Relaxed structures from a DFT study of gaseous ZrCp2Me; name: bis(cyclopentadienyl)(methyl)zirconium

They can include metastable forms and fragments. An ion may have rearranged or come apart. Learned potentials proposed many of the starting structures.

The neutral form of ZrCp2Me (11 C, 13 H and 1 Zr atoms, doublet), relaxed in ωB97X-D3(BJ):
25
pbc="F F F"
Zr 0.135 -0.165 0.031
C 0.225 1.661 1.71
C 0.046 2.266 0.435
C 1.216 2.038 -0.339
C 2.126 1.305 0.47
C 1.52 1.077 1.725
H -0.481 1.682 2.54
H -0.837 2.817 0.111
H 1.401 2.397 -1.352
H 3.11 0.949 0.164
H 1.957 0.513 2.549
C -2.365 -0.063 -0.246
C -2.023 -1.415 0.003
C -1.241 -1.874 -1.09
C -1.099 -0.802 -2.017
C -1.801 0.314 -1.489
H -2.951 0.58 0.412
H -2.312 -1.999 0.877
H -0.824 -2.874 -1.201
H -0.582 -0.841 -2.976
H -1.881 1.296 -1.956
C 1.489 -1.96 0.396
H 2.388 -1.786 1.011
H 0.946 -2.819 0.832
H 1.839 -2.297 -0.602

The cation of ZrCp2Me (11 C, 13 H and 1 Zr atoms, charge +1, singlet), relaxed in ωB97X-D3(BJ):
25
pbc="F F F"
Zr 0.233 -0.131 -0.194
C 0.134 1.673 1.446
C 0.183 2.305 0.169
C 1.439 2.014 -0.412
C 2.177 1.214 0.508
C 1.38 1.024 1.664
H -0.69 1.732 2.158
H -0.605 2.914 -0.274
H 1.788 2.358 -1.388
H 3.191 0.837 0.362
H 1.669 0.475 2.559
C -2.195 -0.221 0.013
C -1.76 -1.575 0.02
C -1.194 -1.858 -1.247
C -1.303 -0.689 -2.051
C -1.926 0.32 -1.278
H -2.702 0.294 0.829
H -1.839 -2.271 0.856
H -0.764 -2.812 -1.556
H -0.977 -0.592 -3.089
H -2.175 1.326 -1.617
C 1.275 -1.858 0.66
H 2.057 -1.746 1.422
H 0.792 -2.837 0.776
H 1.815 -1.896 -0.336

The anion of ZrCp2Me (11 C, 13 H and 1 Zr atoms, charge -1, singlet), relaxed in ωB97X-D3(BJ):
25
pbc="F F F"
Zr 0.087 -0.129 0.043
C 0.255 1.882 1.481
C 0.208 2.271 0.099
C 1.41 1.825 -0.558
C 2.196 1.188 0.454
C 1.501 1.227 1.676
H -0.472 2.124 2.255
H -0.585 2.857 -0.365
H 1.735 2.07 -1.568
H 3.145 0.675 0.287
H 1.822 0.744 2.6
C -2.379 -0.379 0.038
C -1.909 -1.7 -0.187
C -1.203 -1.736 -1.403
C -1.21 -0.433 -1.993
C -1.964 0.403 -1.094
H -3.013 -0.054 0.862
H -1.996 -2.529 0.517
H -0.663 -2.603 -1.791
H -0.868 -0.176 -2.995
H -2.221 1.447 -1.268
C 1.338 -2.003 0.701
H 2.036 -1.865 1.548
H 0.779 -2.943 0.866
H 1.967 -2.162 -0.207
